Relaxed point defects in GaAs (F-43m)

Each is one defect in a periodic cell, named by the atoms that it adds and removes. Nearby atoms may have rearranged, and its site needn't be the most stable one. Unless it was free, the lattice is the bulk crystal's, which may come from another functional.

Li in place of one Ga atom (As27Ga26Li, charge -2), relaxed in r2SCAN:
54
Lattice="-8.4997 0 8.4997 0 8.4997 8.4997 -8.4997 8.4997 0" pbc="T T T"
Li -8.5 8.508 0.101
As -4.248 4.249 4.234
As -7.088 7.089 4.218
As -9.909 9.911 4.219
Ga -8.498 8.5 5.65
Ga -5.677 5.674 5.65
Ga -11.319 11.326 5.652
As -7.073 4.236 7.076
As -9.917 7.08 7.08
As -4.241 7.074 7.075
As -12.756 9.927 7.075
As -7.082 9.92 7.081
As -9.924 12.767 7.077
Ga -8.494 5.65 8.495
Ga -11.344 8.505 8.495
Ga -5.654 8.496 8.496
Ga -14.173 11.321 8.546
Ga -8.505 11.35 8.495
Ga -11.324 14.18 8.547
As -9.908 4.227 9.909
As -12.765 7.091 9.909
As -7.08 7.079 9.92
As -15.581 9.91 9.887
As -9.919 9.922 9.921
As -4.232 9.91 9.91
As -12.75 12.751 9.919
As -7.09 12.773 9.908
As -9.915 15.592 9.885
Ga -11.324 5.67 11.306
Ga -8.5 8.5 11.347
Ga -14.177 8.563 11.311
Ga -16.932 11.315 11.31
Ga -5.673 11.33 11.306
Ga -8.564 14.185 11.307
Ga -11.319 16.937 11.311
Ga -11.337 11.341 11.352
Ga -14.161 14.162 11.352
As -9.922 7.079 12.757
As -12.737 9.907 12.767
As -7.078 9.922 12.755
As -9.902 12.739 12.766
As -15.596 12.764 12.767
As -12.762 15.597 12.768
Ga -11.3 8.545 14.199
Ga -14.153 11.35 14.163
Ga -8.547 11.295 14.199
Ga -16.952 14.208 14.201
Ga -11.346 14.152 14.162
Ga -14.201 16.957 14.2
As -9.847 9.84 15.625
As -12.749 12.751 15.608
As -15.653 15.662 15.628
Ga -11.29 11.287 16.93
Ga -14.208 14.214 16.93
